Relaxed surfaces of NaHfAsO5 (Pna21)

Miller indices refer to the conventional cell with roughly a = 13.4 Å, b = 6.7 Å, c = 11.1 Å. A slab's termination, or an adsorbate's site, needn't be the most stable one. Unless it was free, the lattice is the bulk crystal's, which may come from another functional.

A (100) slab (8 As, 8 Hf, 8 Na and 40 O atoms), relaxed in r2SCAN with the first 23 atoms held:
64
Lattice="6.6695 0 0 0 11.095 0 0 0 27.9217" pbc="T T F"
O 3.766 7.156 11.628
Hf 5.281 8.644 11.664
O 3.784 10.005 11.945
Na 5.482 3.462 12.12
As 0.276 0.523 12.157
O 1.345 3.387 12.843
Hf 3.587 0.592 12.893
O 5.629 1.069 13.037
O 1.566 0.45 13.21
Na 1.804 6.925 13.213
O 5.506 8.551 13.701
O 3.552 2.417 14.221
As 2.225 3.466 14.277
O 2.713 5.075 14.453
O 3.957 10.623 14.76
As 4.445 9.014 14.937
O 3.118 7.965 14.992
O 1.163 3.003 15.513
Na 4.866 1.377 16.001
O 5.104 5.997 16.004
O 1.041 6.616 16.176
Hf 3.083 6.139 16.32
O 5.325 8.935 16.37
O 5.276 10.646 7.583
O 0.575 5.13 7.711
O 5.888 2.679 8.074
As 5.228 9.097 8.137
Na 4.119 1.476 8.342
O 0.055 8.249 8.292
As 0.442 3.646 8.5
O 1.959 2.876 8.797
O 4.886 6.099 9.228
Hf 0.242 6.461 9.325
O 2.272 6.733 9.463
O 4.485 8.997 9.668
O 0.359 4.378 10.158
As 3.602 6.138 10.288
Na 2.159 9.092 10.489
O 0.507 1.618 10.903
Hf 2.026 3.042 10.893
O 3.392 4.601 10.941
O 0.048 7.3 11.127
O 3.449 1.79 11.263
O 0.104 10.093 11.436
Na 1.118 8.986 16.803
As 6.391 6.065 17.065
O 0.118 1.295 17.367
O 2.745 4.565 17.446
Hf 1.33 3.071 17.642
O 6.489 4.497 17.68
O 3.281 7.522 17.74
O 3.134 1.953 17.904
O 3.761 10.454 17.914
O 6.186 7.081 18.381
Hf 4.813 8.697 18.506
Na 4.571 3.707 18.781
As 3.384 0.625 18.941
O 6.497 9.827 18.969
Hf 0.045 0.747 19.199
O 0.78 2.611 19.476
O 2.032 0.195 19.84
O 4.752 1.12 19.826
Na 1.719 8.831 19.992
O 3.923 8.573 20.194

A (010) slab (16 As, 16 Hf, 16 Na and 80 O atoms), relaxed in r2SCAN with the first 56 atoms held:
128
Lattice="11.095 0 0 0 13.4418 0 0 0 29.3475" pbc="T T F"
O 3.003 0.906 11.843
Na 9.01 2.487 11.819
As 3.466 6.391 11.897
O 6.616 1.569 11.966
O 5.075 6.567 12.384
O 4.457 9.383 12.557
O 1.609 9.7 12.575
As 0.523 10.992 12.73
O 7.965 7.107 12.789
Hf 6.139 8.434 12.755
O 7.334 10.04 12.915
O 10.099 10.282 12.901
O 4.552 3.16 13.111
O 1.787 3.402 13.097
O 2.417 6.335 13.224
As 6.07 2.449 13.282
Hf 0.592 5.007 13.258
O 7.156 3.742 13.438
O 10.005 4.059 13.456
O 10.623 6.874 13.629
O 1.069 11.872 14.047
As 9.014 7.051 14.116
Na 3.462 10.955 14.194
O 8.551 12.536 14.169
O 8.935 1.764 14.351
Hf 8.644 10.499 14.395
Na 1.377 8.115 14.537
O 5.997 1.397 14.572
Na 1.377 1.394 14.81
O 5.997 8.118 14.775
Hf 8.644 3.778 14.953
O 8.935 8.485 14.996
As 9.014 0.33 15.231
Na 3.462 4.234 15.153
O 8.551 5.815 15.178
O 1.069 5.152 15.3
O 10.623 0.153 15.719
O 7.156 10.463 15.91
O 10.005 10.78 15.892
As 6.07 9.17 16.065
Hf 0.592 11.728 16.089
O 2.417 13.056 16.124
O 4.552 9.881 16.236
O 1.787 10.123 16.25
O 7.334 3.319 16.432
O 10.099 3.561 16.446
O 7.965 0.386 16.558
Hf 6.139 1.713 16.593
As 0.523 4.271 16.617
O 4.457 2.662 16.79
O 1.609 2.979 16.773
O 5.075 13.288 16.963
O 6.616 8.29 17.382
O 3.003 7.627 17.504
Na 9.01 9.208 17.529
As 3.466 13.112 17.451
O 8.733 2.057 6.945
O 7.711 12.834 6.861
As 7.641 0.995 7.503
O 6.078 1.575 7.756
O 7.198 10.038 8.233
Na 8.655 3.852 8.353
O 0.747 4.945 8.531
Hf 8.216 11.865 8.559
Na 2.946 4.173 8.672
O 10.141 11.665 8.67
O 7.902 0.391 9.195
Hf 0.837 11.806 9.526
O 2.381 13.095 9.461
As 6.417 9.929 9.745
O 4.745 10.047 9.682
O 1.682 10.15 9.69
Hf 6.034 1.92 9.844
O 7.035 3.5 9.936
O 4.256 2.622 9.988
As 0.315 4.255 9.965
O 9.919 3.549 10.095
O 1.501 3.023 10.252
O 5.093 13.314 10.322
O 7.252 11.315 10.356
O 6.814 8.559 10.648
As 3.5 13.154 10.772
O 3.048 7.658 10.854
O 3.444 4.967 11.016
Hf 3.183 9.662 11.021
O 0.481 5.36 11.28
Na 9.076 8.771 11.414
O 0.308 12.036 11.41
Na 6.773 5.125 11.493
Hf 3.006 2.955 11.566
O 3.298 11.701 11.628
Na 6.732 12.585 12.157
Na 6.732 5.864 17.191
O 3.298 4.981 17.719
Hf 3.006 9.676 17.782
Na 9.076 2.05 17.934
O 0.308 5.316 17.937
Na 6.773 11.846 17.854
O 0.481 12.081 18.068
Hf 3.183 2.941 18.326
O 3.444 11.688 18.332
O 3.048 0.937 18.493
As 3.5 6.434 18.576
O 6.814 1.838 18.699
O 7.252 4.594 18.992
O 5.093 6.593 19.025
O 1.501 9.743 19.095
O 9.919 10.27 19.253
O 4.256 9.343 19.36
O 7.035 10.221 19.412
As 0.315 10.976 19.383
Hf 6.034 8.641 19.504
As 6.417 3.209 19.603
O 4.745 3.326 19.666
O 1.682 3.429 19.658
Hf 0.837 5.085 19.822
O 2.381 6.374 19.887
O 7.902 7.112 20.153
O 10.141 4.944 20.677
Na 2.946 10.894 20.676
Hf 8.216 5.144 20.789
O 0.747 11.666 20.817
Na 8.655 10.573 20.994
O 7.198 3.317 21.115
O 6.078 8.296 21.592
As 7.641 7.716 21.844
O 8.733 8.778 22.402
O 7.711 6.113 22.487

A (100) slab (8 As, 8 Hf, 8 Na and 40 O atoms), relaxed in r2SCAN with the first 42 atoms held:
64
Lattice="6.6695 0 0 0 11.095 0 0 0 31.9693" pbc="T T F"
O 0.449 4.457 11.926
O 0.431 1.609 12.242
Hf 1.946 3.097 12.206
O 3.44 4.552 12.424
O 0.091 7.334 12.583
O 3.426 1.787 12.665
O 0.105 10.099 12.825
O 3.766 7.156 13.006
Hf 5.281 8.644 13.042
O 3.784 10.005 13.323
As 0.276 0.523 13.535
Na 5.482 3.462 13.498
O 1.345 3.387 14.221
Hf 3.587 0.592 14.271
O 5.629 1.069 14.415
O 1.566 0.45 14.588
Na 1.804 6.925 14.591
O 5.506 8.551 15.079
O 3.552 2.417 15.599
As 2.225 3.466 15.655
O 2.713 5.075 15.831
O 3.957 10.623 16.138
As 4.445 9.014 16.315
O 3.118 7.965 16.37
O 1.163 3.003 16.891
Na 4.866 1.377 17.379
O 5.104 5.997 17.382
O 1.041 6.616 17.554
Hf 3.083 6.139 17.698
O 5.325 8.935 17.748
As 6.393 6.07 18.434
Na 1.188 9.01 18.472
O 2.885 4.457 18.647
Hf 1.389 3.097 18.927
O 2.903 1.609 18.963
O 6.565 4.552 19.144
O 3.244 7.334 19.304
O 6.579 1.787 19.386
O 3.23 10.099 19.546
O 6.238 7.156 19.727
Hf 4.723 8.644 19.763
O 6.22 10.005 20.043
O 0.541 2.841 7.916
Na 5.188 3.849 7.94
O 3.024 4.319 8.003
As 1.621 3.807 8.69
O 0.608 5.207 9.148
O 2.087 3.138 10.237
O 4.886 6.248 10.682
Hf 0.26 5.996 10.924
O 2.234 6.711 10.931
As 3.574 6.066 11.704
Na 1.959 8.902 12.136
Na 4.711 3.354 19.833
As 3.095 0.519 20.265
Hf 6.41 0.448 21.045
O 4.436 1.164 21.038
O 1.784 0.701 21.288
O 4.583 8.685 21.733
O 6.062 10.755 22.821
As 5.048 9.355 23.28
Na 1.481 9.396 24.029
O 3.645 9.867 23.966
O 6.128 8.388 24.053

A (011) slab (16 As, 16 Hf, 16 Na and 80 O atoms), relaxed in r2SCAN with the first 40 atoms held:
128
Lattice="12.9453 0 0 0 13.4418 0 0 0 27.8777" pbc="T T F"
As 4.861 0.33 11.795
As 11.334 6.391 11.795
O 2.803 3.319 11.959
O 9.276 3.402 11.959
O 3.278 0.386 12.392
O 9.751 6.335 12.392
O 1.698 8.29 12.403
O 8.171 11.872 12.403
O 11.843 9.383 12.872
O 5.37 10.78 12.872
O 5.989 0.153 13.042
O 12.462 6.567 13.042
Na 8.183 8.115 12.982
Na 1.71 12.048 12.982
Na 8.042 1.394 13.216
Na 1.569 5.327 13.216
O 11.638 3.16 13.396
O 5.166 3.561 13.396
O 1.052 1.569 13.478
O 7.525 5.152 13.478
Na 3.674 9.208 13.763
Na 10.146 10.955 13.763
Hf 0.237 8.434 13.908
Hf 6.71 11.728 13.908
As 12.851 2.449 14.325
As 6.379 4.271 14.325
Na 3.18 2.487 14.585
Na 9.652 4.234 14.585
O 1.179 10.04 14.661
O 7.651 10.123 14.661
O 1.784 7.107 14.878
O 8.257 13.056 14.878
O 7.23 2.979 15.018
O 0.757 3.742 15.018
O 12.125 1.397 15.393
O 5.652 5.324 15.393
O 12.02 8.118 15.567
O 5.547 12.045 15.567
O 10.028 9.881 16.074
O 3.556 10.282 16.074
O 4.01 2.26 7.17
O 10.482 4.461 7.17
O 8.319 2.697 7.966
O 1.846 4.024 7.966
Na 6.087 2.7 8.051
Na 12.559 4.021 8.051
As 3.05 2.927 8.311
As 9.522 3.794 8.311
Na 9.433 0.791 8.846
Na 2.961 5.929 8.846
O 10.639 2.807 9.278
O 4.166 3.914 9.278
O 2.477 1.76 9.446
O 8.949 4.961 9.446
O 2.186 7.744 9.721
O 8.659 12.419 9.721
O 5.13 8.355 9.929
O 11.603 11.808 9.929
O 0.556 9.866 10.446
O 7.029 10.297 10.446
O 11.466 7.77 10.791
As 1.895 8.909 10.807
As 8.367 11.254 10.807
O 4.993 12.393 10.791
O 5.184 1.752 10.984
O 0.136 2.687 10.978
O 6.608 4.034 10.978
O 11.657 4.969 10.984
Hf 11.58 9.908 11.017
Hf 5.107 10.254 11.017
O 3.08 10.102 11.134
O 9.553 10.061 11.134
Hf 11.139 2.921 11.207
Hf 4.666 3.8 11.207
O 7.156 6.843 11.22
As 5.522 7.278 11.174
As 11.995 12.885 11.174
O 0.683 13.32 11.22
O 10.974 0.799 11.315
Hf 1.763 1.735 11.293
Hf 8.236 4.986 11.293
O 4.502 5.922 11.315
O 5.308 8.376 12.451
O 11.78 11.787 12.451
As 1.877 6.95 16.547
As 8.35 13.213 16.547
Hf 7.989 9.781 16.607
Hf 1.516 10.382 16.607
As 11.368 9.088 16.704
As 4.896 11.075 16.704
O 9.612 2.767 16.794
O 3.139 3.954 16.794
O 7.938 7.748 16.88
O 1.465 12.415 16.88
Hf 7.622 3.012 16.979
Hf 1.149 3.708 16.979
Hf 11.223 1.704 17.116
Hf 4.75 5.017 17.116
O 3.469 6.733 17.118
O 9.942 13.429 17.118
O 7.415 1.009 17.233
O 0.943 5.712 17.233
O 1.702 1.672 17.257
O 8.175 5.049 17.257
O 1.367 8.384 17.258
O 5.929 9.859 17.311
O 12.402 10.304 17.311
O 7.84 11.778 17.258
O 12.373 3.148 17.773
O 5.9 3.573 17.773
As 1.133 0.252 17.952
As 7.606 6.469 17.952
O 10.996 8.06 17.984
O 4.523 12.103 17.984
O 12.398 0.273 18.219
O 5.925 6.447 18.219
Na 4.389 8.393 18.346
Na 10.861 11.77 18.346
O 8.682 9.854 18.676
O 2.209 10.309 18.676
O 8.409 6.764 19.415
Na 0.106 9.033 19.431
Na 6.579 11.13 19.431
O 1.936 13.399 19.415
Hf 9.704 8.434 19.464
Hf 3.231 11.729 19.464
O 10.993 9.114 20.594
O 4.52 11.049 20.594

A (201) slab (16 As, 16 Hf, 16 Na and 80 O atoms), relaxed in r2SCAN with the first 52 atoms held:
128
Lattice="6.6695 0 0 0 25.9438 0 0 0 26.8736" pbc="T T F"
O 3.244 1.071 11.609
O 3.552 8.275 11.641
O 0.091 14.043 11.609
O 6.452 21.247 11.641
Na 1.188 2.935 11.765
Na 2.147 15.907 11.765
O 6.238 0.7 11.879
O 3.766 13.672 11.879
As 2.225 9.143 12.232
As 1.11 22.115 12.232
Na 4.866 6.463 12.624
Na 5.139 19.435 12.624
Hf 4.723 1.954 12.681
Hf 5.281 14.926 12.681
O 1.163 8.107 13.049
O 2.172 21.079 13.049
Na 1.804 12.652 13.114
Na 1.531 25.624 13.114
O 3.23 3.311 13.248
O 2.713 10.428 13.217
O 0.105 16.283 13.248
O 0.622 23.4 13.217
O 6.22 2.972 13.625
O 3.784 15.944 13.625
O 2.903 5.84 14.1
O 0.431 18.812 14.1
O 4.498 0.819 14.374
O 5.506 13.791 14.374
As 3.059 4.241 14.643
O 6.579 5.773 14.554
As 0.276 17.213 14.643
O 3.426 18.745 14.554
Hf 1.389 7.132 14.84
Hf 1.946 20.104 14.84
O 5.104 10.413 15.021
O 4.901 23.385 15.021
O 3.118 12.62 15.175
O 0.217 25.592 15.175
Hf 6.418 3.919 15.308
O 2.885 8.44 15.305
Hf 3.587 16.891 15.308
O 0.449 21.412 15.305
Hf 3.083 10.371 15.365
Hf 0.252 23.343 15.365
O 1.769 3.634 15.505
O 1.041 10.853 15.489
O 1.566 16.606 15.505
O 2.294 23.825 15.489
As 5.56 0.574 15.671
O 4.375 4.252 15.678
As 4.445 13.546 15.671
O 5.629 17.224 15.678
O 0.201 7.064 6.808
O 3.133 20.036 6.808
As 0.271 7.666 8.291
O 0.399 9.426 8.308
As 3.063 20.638 8.291
O 2.935 22.398 8.308
O 5.526 4.442 8.63
Na 5.197 10.753 8.63
O 4.478 17.414 8.63
Na 4.808 23.725 8.63
O 3.333 9.345 8.846
O 0.001 22.316 8.846
O 0.681 12.212 8.995
O 2.654 25.184 8.995
Hf 1.776 10.549 9.221
Hf 1.559 23.521 9.221
O 5.031 0.855 9.298
O 1.624 7.19 9.273
O 5.535 7.527 9.286
O 4.974 13.827 9.298
O 1.711 20.162 9.273
O 4.47 20.499 9.286
O 3.15 3.123 9.471
O 0.185 16.095 9.471
Hf 3.034 1.106 9.68
Hf 3.576 7.523 9.678
Hf 0.301 14.078 9.68
Hf 6.428 20.495 9.678
O 0.995 1.467 9.775
As 4.501 4.142 9.839
O 2.34 14.439 9.775
As 5.503 17.114 9.839
O 3.369 11.812 9.871
O 6.636 24.784 9.871
As 6.387 0.471 10.189
As 3.617 13.443 10.189
O 3.833 5.606 10.517
O 6.172 18.578 10.517
O 1.309 9.895 11.035
O 2.025 22.867 11.035
O 5.205 3.305 11.183
O 4.799 16.277 11.183
O 6.531 8.26 15.722
O 3.473 21.232 15.722
As 6.406 9.905 15.946
As 3.598 22.877 15.946
Na 4.543 6.76 16.065
Na 5.461 19.732 16.065
O 6.158 1.985 16.324
O 3.846 14.957 16.324
Na 2.278 0.204 16.376
Na 1.057 13.176 16.376
O 1.954 6.361 16.648
O 1.381 19.333 16.648
O 5.376 12.832 16.908
O 4.629 25.803 16.908
O 6.479 4.738 17.309
O 3.526 17.71 17.309
O 3.135 10.52 17.373
O 0.199 23.492 17.373
O 6.284 10.085 17.642
O 3.72 23.057 17.642
As 1.188 5.549 18.005
As 2.146 18.521 18.005
Na 4.441 4.118 18.237
Hf 4.73 11.319 18.226
Na 5.563 17.09 18.237
Hf 5.274 24.291 18.226
O 2.309 4.488 18.591
Na 1.456 8.773 18.576
O 1.025 17.46 18.591
Na 1.879 21.745 18.576
O 0.629 6.775 18.967
O 2.706 19.746 18.967
O 4.588 11.628 19.962
O 5.417 24.6 19.962
